Relaxed point defects in CsGaSi2Sb4Se12 (I-42d)

Each is one defect in a periodic cell, named by the atoms that it adds and removes. Nearby atoms may have rearranged, and its site needn't be the most stable one. Unless it was free, the lattice is the bulk crystal's, which may come from another functional.

Si in place of one Sb atom (Cs4Ga4Sb15Se48Si9, charge +1), loosely relaxed in r2SCAN+rVV10:
80
Lattice="0 0 -13.1502 14.2698 0 0 0 -14.2698 0" pbc="T T T"
Se 10.203 -9.589 -13.078
Cs 7.165 -7.191 -13.108
Se 4.17 -4.813 -13.101
Se 6.379 -2.022 -12.769
Se 7.861 -12.325 -12.724
Se 13.019 -12.41 -12.083
Se 1.029 -1.772 -11.916
Si 9 -10.746 -11.577
Sb 11.086 -7.592 -11.559
Sb 3.207 -6.716 -11.552
Si 5.279 -3.591 -11.536
Sb 3.174 -0.464 -11.462
Se 13.191 -8.909 -11.037
Se 1.117 -5.359 -11.026
Si 11.637 -13.239 -10.653
Se 7.974 -9.212 -10.255
Se 6.424 -5.141 -10.306
Se 4.114 -2.42 -9.966
Cs 7.056 -0.079 -9.92
Se 9.976 -12.033 -9.821
Se 4.765 -11.313 -9.807
Ga 0.021 -7.137 -9.841
Se 9.496 -2.961 -9.823
Se 12.296 -0.803 -9.6
Se 1.997 -13.569 -9.427
Se 1.808 -8.241 -8.678
Se 12.481 -6.05 -8.685
Sb 7.57 -3.943 -8.27
Si 3.578 -12.44 -8.227
Sb 6.674 -10.382 -8.246
Sb 0.477 -10.337 -8.153
Sb 13.832 -3.961 -8.195
Si 10.637 -1.832 -8.235
Se 5.382 -8.249 -7.812
Se 8.916 -6.034 -7.766
Se 9.149 -0.584 -7.093
Se 5.147 -13.574 -7.025
Se 11.893 -2.905 -6.691
Se 2.401 -11.309 -6.642
Ga 7.139 -7.15 -6.589
Cs 0.001 -0.004 -6.598
Se 11.312 -11.879 -6.503
Se 2.952 -2.378 -6.529
Se 13.581 -9.113 -6.147
Se 0.672 -5.127 -6.139
Se 8.234 -8.932 -5.406
Se 6.027 -5.362 -5.426
Sb 10.34 -13.802 -4.979
Sb 3.916 -0.451 -5.003
Si 12.461 -10.687 -4.941
Sb 10.334 -7.596 -4.88
Sb 3.922 -6.679 -4.878
Si 1.822 -3.552 -4.944
Se 8.234 -12.489 -4.466
Se 6.012 -1.785 -4.48
Se 13.602 -12.271 -3.76
Se 0.681 -1.984 -3.745
Se 11.31 -9.527 -3.364
Se 2.956 -4.741 -3.37
Cs 14.267 -7.124 -3.284
Ga 7.125 -0.013 -3.298
Se 2.424 -10.111 -3.231
Se 11.854 -4.174 -3.23
Se 5.14 -7.808 -2.832
Se 9.117 -6.471 -2.842
Se 5.349 -13.164 -2.113
Se 8.898 -1.142 -2.138
Sb 0.455 -11.004 -1.763
Sb 13.781 -3.192 -1.72
Sb 6.68 -11.07 -1.586
Si 3.577 -8.955 -1.635
Si 10.678 -5.315 -1.646
Sb 7.556 -3.244 -1.633
Se 12.419 -1.11 -1.17
Se 1.712 -13.112 -1.08
Se 1.982 -7.858 -0.432
Se 12.27 -6.422 -0.437
Se 4.757 -10.102 -0.064
Se 9.476 -4.189 -0.081
Ga 14.209 -0.06 -0.013

Sb in place of one Se atom (Cs4Ga4Sb17Se47Si8, charge -1), relaxed in r2SCAN+rVV10:
80
Lattice="0 0 -13.1502 14.2698 0 0 0 -14.2698 0" pbc="T T T"
Se 10.114 -9.552 -13.081
Cs 7.136 -7.181 -13.093
Se 4.18 -4.745 -13.093
Se 7.813 -12.294 -12.712
Se 6.43 -1.989 -12.688
Se 13.184 -12.43 -12.184
Se 1.136 -1.735 -12.008
Sb 11.123 -13.924 -11.698
Sb 3.193 -6.674 -11.575
Si 9.034 -10.79 -11.502
Sb 11.035 -7.59 -11.55
Si 5.291 -3.565 -11.496
Sb 3.227 -0.415 -11.415
Se 1.102 -5.326 -11.089
Se 13.144 -8.89 -10.995
Se 7.933 -9.213 -10.261
Se 6.392 -5.143 -10.28
Se 10.184 -12.056 -10.014
Ga 14.226 -7.053 -9.867
Se 4.161 -2.373 -9.919
Se 4.796 -11.365 -9.797
Cs 7.199 -0.026 -9.83
Se 9.473 -2.969 -9.702
Sb 12.592 -0.88 -9.585
Se 1.99 -13.566 -9.382
Se 12.413 -5.84 -8.874
Se 1.728 -8.152 -8.653
Sb 13.722 -3.687 -8.354
Sb 6.72 -10.403 -8.257
Si 3.581 -12.442 -8.201
Sb 0.455 -10.305 -8.175
Sb 7.534 -3.928 -8.234
Si 10.724 -1.812 -8.158
Se 5.347 -8.322 -7.778
Se 8.863 -6.043 -7.736
Se 5.135 -13.586 -6.988
Se 9.1 -0.724 -6.93
Se 2.406 -11.25 -6.657
Ga 7.084 -7.168 -6.583
Se 11.923 -2.978 -6.587
Se 11.3 -11.889 -6.502
Se 2.965 -2.395 -6.471
Cs 0.058 -14.237 -6.425
Se 0.726 -5.15 -6.194
Se 13.568 -9.132 -6.125
Se 8.219 -8.916 -5.376
Se 5.951 -5.386 -5.445
Sb 10.347 -13.823 -4.962
Sb 3.922 -0.481 -4.957
Si 12.404 -10.683 -4.922
Sb 10.302 -7.544 -4.885
Sb 3.868 -6.718 -4.851
Si 1.809 -3.65 -4.943
Se 8.264 -12.47 -4.393
Se 6.044 -1.783 -4.433
Se 13.49 -12.241 -3.66
Se 0.739 -2.054 -3.684
Se 11.289 -9.461 -3.359
Ga 7.145 -14.266 -3.257
Cs 14.26 -7.087 -3.326
Se 2.986 -4.77 -3.336
Se 2.354 -10.055 -3.241
Se 11.87 -4.172 -3.194
Se 5.144 -7.841 -2.831
Se 9.096 -6.413 -2.833
Se 5.358 -13.155 -2.102
Se 8.924 -1.127 -2.092
Sb 0.437 -11.039 -1.659
Si 3.555 -8.965 -1.653
Sb 13.824 -3.24 -1.679
Sb 6.671 -11.046 -1.556
Si 10.684 -5.308 -1.621
Sb 7.578 -3.215 -1.562
Se 1.851 -13.121 -1.269
Se 12.548 -1.083 -1.232
Se 1.985 -7.817 -0.457
Se 12.254 -6.46 -0.439
Ga 0.084 -14.227 -0.09
Se 4.707 -10.108 -0.054
Se 9.506 -4.181 -0.032

Sb in place of one Cs atom (Cs3Ga4Sb17Se48Si8, charge +2), loosely relaxed in r2SCAN+rVV10:
80
Lattice="0 0 -13.1502 14.2698 0 0 0 -14.2698 0" pbc="T T T"
Se 4.795 -9.983 -13.135
Se 10.037 -9.383 -13.071
Se 4.167 -4.758 -13.031
Se 6.477 -1.979 -12.766
Se 7.91 -12.22 -12.649
Se 13.196 -12.394 -12.041
Se 0.973 -1.804 -11.983
Sb 11 -7.39 -11.636
Si 8.917 -10.546 -11.466
Sb 3.238 -6.647 -11.455
Si 5.349 -3.534 -11.515
Sb 11.039 -13.48 -11.404
Sb 3.055 -0.456 -11.397
Se 13.001 -8.803 -10.963
Se 1.053 -5.308 -10.911
Se 7.642 -9.065 -10.315
Se 6.53 -5.086 -10.323
Se 4.192 -2.362 -9.946
Se 10.146 -11.604 -9.849
Se 4.497 -11.312 -9.83
Cs 7.213 -0.031 -9.751
Ga 14.122 -7.104 -9.745
Se 9.759 -3.118 -9.601
Se 1.849 -13.727 -9.284
Se 12.21 -0.633 -9.338
Se 12.521 -5.607 -8.709
Se 1.632 -8.205 -8.585
Sb 0.156 -3.923 -8.505
Sb 0.37 -10.403 -8.282
Sb 6.474 -10.364 -8.34
Si 3.408 -12.455 -8.188
Sb 7.669 -4.035 -8.193
Si 10.725 -1.872 -8.002
Se 5.219 -8.251 -7.704
Se 8.898 -6.208 -7.731
Sb 13.492 -14.219 -7.047
Se 5.068 -13.444 -6.99
Se 9.052 -1.089 -6.698
Se 2.173 -11.346 -6.636
Se 3.041 -2.256 -6.603
Se 11.461 -12.553 -6.477
Ga 7.064 -7.228 -6.542
Se 12.457 -2.36 -6.512
Se 1.048 -5.178 -6.396
Se 13.267 -9.324 -6.316
Se 8.08 -9.067 -5.36
Se 6.059 -5.361 -5.396
Si 1.91 -3.502 -5.089
Si 12.502 -11.007 -5.009
Sb 3.825 -0.343 -5
Sb 10.288 -7.909 -4.887
Sb 3.907 -6.598 -4.826
Se 5.962 -1.651 -4.467
Sb 10.235 -0.057 -4.536
Se 8.455 -12.52 -4.365
Se 0.579 -1.941 -4.072
Se 13.868 -12.467 -3.951
Se 11.23 -9.965 -3.455
Cs 14.241 -7.19 -3.474
Se 2.934 -4.603 -3.385
Se 11.812 -4.176 -3.391
Ga 7.013 -14.132 -3.286
Se 2.462 -10.02 -3.174
Se 9.202 -6.634 -2.855
Se 5.098 -7.691 -2.749
Se 5.321 -12.962 -2.099
Se 8.823 -1.008 -2.098
Sb 13.773 -3.114 -1.967
Sb 0.489 -11.142 -1.846
Si 10.729 -5.341 -1.757
Sb 7.569 -3.224 -1.654
Sb 6.732 -10.938 -1.515
Si 3.563 -8.864 -1.541
Se 12.441 -1.046 -1.302
Se 1.806 -13.192 -1.144
Se 12.337 -6.375 -0.51
Se 1.953 -7.778 -0.312
Se 9.542 -4.171 -0.193
Ga 14.215 -0.009 -0.063
Cs 7.154 -7.048 -0.012

Sb in place of one Cs atom (Cs3Ga4Sb17Se48Si8, charge +1, atomic moments summing to 0.5 μB), relaxed in r2SCAN+rVV10:
80
Lattice="0 0 -13.1502 14.2698 0 0 0 -14.2698 0" pbc="T T T"
Ga 14.263 0 -13.133
Se 10.011 -9.466 -13.036
Se 4.211 -4.784 -13.013
Se 6.446 -1.985 -12.753
Se 7.773 -12.263 -12.72
Se 13.172 -12.412 -12.039
Se 1.084 -1.851 -12.033
Sb 10.948 -7.487 -11.571
Sb 11.042 -13.68 -11.457
Si 8.847 -10.666 -11.482
Sb 3.241 -6.73 -11.527
Si 5.393 -3.574 -11.481
Sb 3.195 -0.547 -11.441
Se 13.01 -8.826 -10.919
Se 1.14 -5.393 -10.939
Se 6.662 -5.1 -10.357
Se 7.604 -9.134 -10.341
Se 10.037 -11.792 -9.904
Se 4.228 -2.441 -9.893
Se 4.328 -11.164 -9.778
Se 9.927 -3.079 -9.752
Ga 14.209 -7.113 -9.744
Cs 7.145 -0.008 -9.738
Se 1.883 -13.806 -9.412
Se 12.344 -0.418 -9.403
Se 1.617 -8.394 -8.576
Se 12.566 -5.736 -8.621
Sb 14.234 -3.824 -8.356
Sb 0.1 -10.433 -8.311
Sb 6.365 -10.288 -8.324
Sb 7.882 -3.979 -8.309
Si 3.297 -12.471 -8.236
Si 10.943 -1.762 -8.217
Se 5.238 -8.082 -7.753
Se 9.016 -6.187 -7.755
Se 4.99 -13.288 -6.951
Se 9.24 -1.041 -6.888
Se 1.806 -11.678 -6.658
Ga 7.131 -7.139 -6.592
Se 12.524 -2.471 -6.646
Sb 14.119 -0.029 -6.562
Se 11.743 -12.57 -6.485
Se 2.527 -1.813 -6.53
Se 0.99 -5.022 -6.256
Se 13.261 -9.306 -6.212
Se 8.075 -9.029 -5.428
Se 6.183 -5.26 -5.415
Si 12.494 -11.009 -4.914
Sb 10.294 -7.927 -4.864
Sb 3.972 -6.395 -4.873
Si 1.787 -3.329 -4.949
Sb 3.784 -0.09 -4.882
Sb 10.372 -14.239 -4.765
Se 8.434 -12.593 -4.569
Se 5.78 -1.656 -4.565
Se 13.825 -12.407 -3.719
Se 0.471 -1.911 -3.746
Ga 7.071 -14.235 -3.43
Se 11.156 -9.976 -3.403
Cs 14.252 -7.134 -3.433
Se 3.087 -4.368 -3.411
Se 11.814 -4.198 -3.281
Se 2.424 -10.042 -3.247
Se 9.155 -6.65 -2.859
Se 5.096 -7.632 -2.834
Se 5.37 -13.037 -2.237
Se 8.801 -1.156 -2.236
Sb 0.545 -11.067 -1.689
Si 3.557 -8.853 -1.677
Si 10.669 -5.386 -1.716
Sb 13.703 -3.205 -1.709
Sb 6.723 -10.973 -1.61
Sb 7.488 -3.271 -1.644
Se 1.847 -13.173 -1.076
Se 12.422 -1.085 -1.109
Se 12.253 -6.448 -0.453
Se 1.967 -7.773 -0.429
Se 9.454 -4.22 -0.172
Se 4.766 -10.013 -0.127
Cs 7.117 -7.123 -0.029

Sb in place of one Ga atom (Cs4Ga3Sb17Se48Si8, charge +2), relaxed in r2SCAN+rVV10:
80
Lattice="0 0 -13.1502 14.2698 0 0 0 -14.2698 0" pbc="T T T"
Se 10.106 -9.525 -13.095
Cs 7.138 -7.134 -13.145
Se 4.163 -4.746 -13.095
Se 7.834 -12.283 -12.68
Se 6.44 -1.989 -12.685
Se 1.24 -1.837 -11.952
Se 13.033 -12.435 -11.949
Sb 11.068 -7.586 -11.575
Sb 3.205 -6.685 -11.574
Si 8.953 -10.679 -11.515
Si 5.32 -3.591 -11.518
Sb 10.912 -13.865 -11.354
Sb 3.357 -0.401 -11.356
Se 13.172 -8.917 -11.06
Se 1.099 -5.357 -11.061
Se 7.857 -9.114 -10.281
Se 6.411 -5.157 -10.282
Se 10.12 -11.854 -9.92
Ga 0.001 -7.136 -9.856
Se 4.154 -2.413 -9.925
Se 4.758 -11.312 -9.797
Se 9.517 -2.959 -9.797
Cs 7.136 -0.001 -9.809
Se 2.011 -13.579 -9.423
Se 12.262 -0.69 -9.423
Se 1.79 -8.233 -8.692
Se 12.479 -6.042 -8.692
Sb 6.693 -10.342 -8.26
Sb 7.579 -3.929 -8.263
Si 3.581 -12.423 -8.204
Sb 0.456 -10.332 -8.18
Sb 13.817 -3.944 -8.184
Si 10.693 -1.848 -8.204
Se 5.353 -8.248 -7.751
Se 8.917 -6.024 -7.753
Se 5.138 -13.569 -7.003
Se 9.138 -0.7 -7.003
Cs 0.004 -14.267 -6.578
Se 2.368 -11.309 -6.645
Ga 7.135 -7.136 -6.575
Se 11.906 -2.966 -6.647
Se 11.308 -11.904 -6.503
Se 2.964 -2.372 -6.512
Se 0.706 -5.144 -6.155
Se 13.572 -9.134 -6.147
Se 8.249 -8.918 -5.4
Se 6.022 -5.354 -5.399
Sb 10.332 -13.817 -4.968
Si 1.847 -3.583 -4.954
Sb 3.938 -0.459 -4.976
Si 12.425 -10.69 -4.946
Sb 10.343 -7.58 -4.885
Sb 3.931 -6.695 -4.887
Se 8.233 -12.48 -4.461
Se 6.038 -1.791 -4.462
Se 13.585 -12.257 -3.73
Se 0.681 -2.018 -3.739
Se 11.312 -9.518 -3.351
Se 2.958 -4.755 -3.358
Cs 0.001 -7.135 -3.34
Ga 7.135 -0.001 -3.3
Se 2.423 -10.118 -3.23
Se 11.853 -4.155 -3.231
Se 5.163 -7.855 -2.864
Se 9.112 -6.418 -2.865
Se 5.357 -13.168 -2.097
Se 8.914 -1.103 -2.096
Sb 0.412 -10.912 -1.797
Sb 13.866 -3.361 -1.8
Sb 6.69 -11.067 -1.575
Si 3.596 -8.95 -1.634
Si 10.678 -5.32 -1.635
Sb 7.583 -3.207 -1.579
Se 1.837 -13.038 -1.208
Se 12.439 -1.24 -1.206
Se 1.993 -7.83 -0.469
Se 12.282 -6.438 -0.469
Se 4.75 -10.106 -0.056
Se 9.522 -4.164 -0.058
Sb 0.002 -0.001 -0.001

Sb in place of one Ga atom (Cs4Ga3Sb17Se48Si8, charge +1, atomic moments summing to 0.7 μB), relaxed in r2SCAN+rVV10:
80
Lattice="0 0 -13.1502 14.2698 0 0 0 -14.2698 0" pbc="T T T"
Se 10.088 -9.53 -13.067
Cs 7.137 -7.134 -13.146
Se 4.182 -4.741 -13.066
Se 7.803 -12.267 -12.677
Se 6.471 -2.005 -12.679
Se 12.943 -12.329 -11.976
Se 1.33 -1.942 -11.979
Sb 11.059 -7.586 -11.566
Sb 3.213 -6.686 -11.566
Si 8.922 -10.676 -11.487
Si 5.349 -3.593 -11.488
Sb 10.921 -13.81 -11.38
Sb 3.352 -0.459 -11.383
Se 13.166 -8.912 -11.051
Se 1.106 -5.361 -11.052
Se 7.811 -9.097 -10.285
Se 6.456 -5.173 -10.284
Se 10.027 -11.862 -9.875
Ga 0.001 -7.136 -9.859
Se 4.244 -2.407 -9.877
Se 4.752 -11.314 -9.798
Se 9.523 -2.958 -9.798
Cs 7.137 -0.002 -9.816
Se 2.014 -13.612 -9.432
Se 12.258 -0.659 -9.43
Se 1.784 -8.243 -8.691
Se 12.487 -6.03 -8.693
Sb 6.678 -10.339 -8.262
Sb 7.597 -3.932 -8.263
Si 3.569 -12.442 -8.22
Sb 0.445 -10.342 -8.186
Sb 13.828 -3.931 -8.189
Si 10.705 -1.83 -8.218
Se 5.341 -8.245 -7.734
Se 8.93 -6.029 -7.737
Se 5.134 -13.562 -6.999
Se 9.139 -0.71 -6.997
Se 2.363 -11.319 -6.657
Se 11.914 -2.953 -6.656
Ga 7.137 -7.136 -6.576
Cs 0.002 0.001 -6.577
Se 11.322 -11.91 -6.492
Se 2.95 -2.364 -6.496
Se 13.564 -9.137 -6.153
Se 0.712 -5.14 -6.158
Se 8.246 -8.932 -5.417
Se 6.029 -5.341 -5.417
Sb 10.344 -13.827 -4.963
Sb 3.929 -0.447 -4.968
Si 12.444 -10.701 -4.931
Sb 10.34 -7.596 -4.886
Sb 3.934 -6.677 -4.887
Si 1.828 -3.574 -4.935
Se 8.244 -12.487 -4.464
Se 6.029 -1.785 -4.465
Se 13.617 -12.255 -3.721
Se 0.652 -2.02 -3.727
Se 11.314 -9.523 -3.35
Se 2.958 -4.75 -3.353
Se 2.417 -10.022 -3.279
Cs 0.001 -7.137 -3.334
Se 11.857 -4.249 -3.277
Ga 7.135 -0.001 -3.299
Se 5.18 -7.809 -2.864
Se 9.093 -6.465 -2.865
Se 5.362 -13.166 -2.104
Se 8.909 -1.106 -2.105
Sb 0.47 -10.916 -1.773
Sb 13.807 -3.357 -1.774
Si 3.6 -8.92 -1.663
Si 10.672 -5.351 -1.663
Sb 6.687 -11.059 -1.585
Sb 7.584 -3.212 -1.586
Se 1.962 -12.928 -1.172
Se 12.313 -1.348 -1.172
Se 2.01 -7.799 -0.476
Se 12.263 -6.469 -0.474
Se 4.744 -10.089 -0.084
Se 9.529 -4.18 -0.085
Sb 0.002 -0.002 -0.018

Sb in place of one Si atom (Cs4Ga4Sb17Se48Si7, charge +1), relaxed in r2SCAN+rVV10:
80
Lattice="0 0 -13.1502 14.2698 0 0 0 -14.2698 0" pbc="T T T"
Cs 7.11 -7.102 -13.146
Se 4.158 -4.743 -13.087
Se 7.749 -12.384 -12.921
Se 6.423 -1.995 -12.718
Se 13.145 -12.523 -11.985
Se 1.113 -1.783 -11.989
Sb 3.208 -6.674 -11.562
Sb 11.137 -13.99 -11.493
Sb 8.997 -10.701 -11.512
Sb 11.13 -7.416 -11.524
Si 5.292 -3.565 -11.506
Sb 3.211 -0.458 -11.449
Se 13.137 -8.883 -11.03
Se 1.104 -5.353 -11.03
Se 6.423 -5.135 -10.297
Se 7.731 -9.027 -10.108
Se 4.163 -2.386 -9.922
Cs 7.111 -0.024 -9.87
Se 10.199 -12.102 -9.815
Se 4.749 -11.302 -9.763
Ga 0.028 -7.138 -9.837
Se 9.519 -2.981 -9.793
Se 1.98 -13.58 -9.427
Se 12.327 -0.795 -9.427
Se 1.8 -8.257 -8.677
Se 12.488 -6.034 -8.694
Sb 7.577 -3.926 -8.267
Si 3.545 -12.461 -8.212
Sb 0.455 -10.352 -8.162
Sb 13.821 -3.924 -8.162
Si 10.711 -1.867 -8.209
Sb 6.599 -10.377 -8.136
Se 8.905 -6.035 -7.755
Se 5.342 -8.209 -7.741
Se 5.129 -13.575 -7.006
Se 9.152 -0.687 -7.037
Se 2.374 -11.317 -6.634
Se 11.89 -2.987 -6.624
Cs 0.005 -0.002 -6.557
Se 11.309 -11.893 -6.5
Ga 7.135 -7.115 -6.544
Se 2.949 -2.388 -6.512
Se 13.569 -9.127 -6.143
Se 0.704 -5.153 -6.144
Se 8.225 -8.907 -5.372
Se 6.021 -5.33 -5.393
Sb 10.343 -13.821 -4.984
Sb 3.917 -0.474 -4.979
Si 12.451 -10.7 -4.932
Sb 10.342 -7.577 -4.883
Sb 3.917 -6.666 -4.887
Si 1.817 -3.571 -4.932
Se 8.224 -12.494 -4.497
Se 6.025 -1.804 -4.477
Se 13.566 -12.273 -3.718
Se 0.7 -1.992 -3.72
Se 11.307 -9.507 -3.367
Se 2.955 -4.752 -3.353
Cs 0.004 -7.133 -3.299
Ga 7.135 -0.016 -3.325
Se 2.376 -10.087 -3.23
Se 11.891 -4.148 -3.24
Se 5.136 -7.835 -2.861
Se 9.148 -6.441 -2.832
Se 5.337 -13.19 -2.138
Se 8.903 -1.097 -2.109
Sb 0.461 -11.055 -1.7
Sb 6.604 -11.029 -1.736
Si 3.552 -8.946 -1.653
Si 10.708 -5.265 -1.656
Sb 13.819 -3.215 -1.698
Sb 7.573 -3.204 -1.599
Se 1.801 -13.155 -1.195
Se 12.49 -1.102 -1.17
Se 1.988 -7.825 -0.438
Se 12.323 -6.336 -0.436
Se 4.758 -10.105 -0.104
Se 10.197 -9.299 -0.059
Se 9.515 -4.15 -0.074
Ga 0.032 0.001 -0.028

Sb in place of one Si atom (Cs4Ga4Sb17Se48Si7, charge -1), relaxed in r2SCAN+rVV10:
80
Lattice="0 0 -13.1502 14.2698 0 0 0 -14.2698 0" pbc="T T T"
Se 10.012 -9.462 -13.073
Se 4.152 -4.858 -13.027
Cs 7.123 -7.225 -12.846
Se 6.352 -2.064 -12.835
Se 13.046 -12.442 -12.092
Se 1.052 -1.709 -11.924
Sb 10.925 -13.771 -11.559
Sb 3.204 -0.394 -11.598
Sb 8.356 -10.705 -11.497
Sb 10.933 -7.641 -11.465
Si 5.258 -3.567 -11.512
Sb 3.207 -6.742 -11.425
Se 1.06 -5.418 -11.097
Se 13.062 -8.957 -10.935
Cs 7.113 -14.193 -10.161
Se 6.356 -5.068 -10.188
Se 4.142 -2.285 -9.998
Se 10.004 -11.969 -9.934
Se 5.041 -11.071 -9.756
Ga 14.185 -7.137 -9.849
Se 9.435 -2.95 -9.813
Se 2.125 -13.276 -9.625
Se 12.254 -0.725 -9.584
Se 8.375 -8.702 -9.525
Se 1.754 -8.165 -8.668
Se 12.418 -5.994 -8.687
Si 3.741 -12.285 -8.341
Si 10.703 -1.789 -8.321
Sb 7.501 -3.739 -8.206
Sb 0.518 -10.31 -8.121
Sb 13.804 -3.943 -8.124
Sb 6.867 -10.101 -7.967
Se 5.3 -8.118 -7.49
Se 8.856 -5.765 -7.493
Se 5.181 -13.633 -7.196
Se 9.14 -0.607 -7.152
Cs 0.067 -14.203 -6.787
Se 2.533 -11.254 -6.695
Se 11.866 -2.871 -6.685
Se 2.854 -2.475 -6.593
Se 11.335 -11.835 -6.536
Ga 7.088 -6.966 -6.39
Se 13.661 -9.114 -6.066
Se 0.566 -5.175 -6.045
Se 8.204 -8.814 -5.281
Se 5.975 -5.254 -5.153
Sb 3.916 -0.465 -5.181
Sb 10.363 -13.83 -5.093
Si 12.486 -10.702 -4.929
Si 1.74 -3.566 -4.935
Sb 10.365 -7.575 -4.771
Sb 3.922 -6.668 -4.683
Se 5.968 -1.877 -4.712
Se 8.202 -12.592 -4.583
Se 13.65 -12.295 -3.789
Se 0.566 -1.957 -3.825
Ga 7.086 -0.168 -3.473
Se 11.339 -9.563 -3.322
Se 2.857 -4.656 -3.277
Se 2.524 -10.142 -3.175
Se 11.859 -4.259 -3.185
Cs 0.064 -7.192 -3.082
Se 5.183 -7.773 -2.666
Se 9.138 -6.528 -2.714
Se 5.292 -13.28 -2.386
Se 8.853 -1.373 -2.376
Sb 6.865 -11.307 -1.883
Sb 0.515 -11.092 -1.742
Sb 7.495 -3.398 -1.663
Sb 13.8 -3.189 -1.749
Si 3.733 -9.116 -1.526
Si 10.698 -5.342 -1.547
Se 1.755 -13.234 -1.191
Se 12.417 -1.135 -1.19
Se 8.353 -12.719 -0.322
Se 12.251 -6.41 -0.288
Se 2.116 -8.118 -0.249
Se 5.026 -10.333 -0.11
Se 9.427 -4.187 -0.053
Ga 14.179 -14.26 -0.021
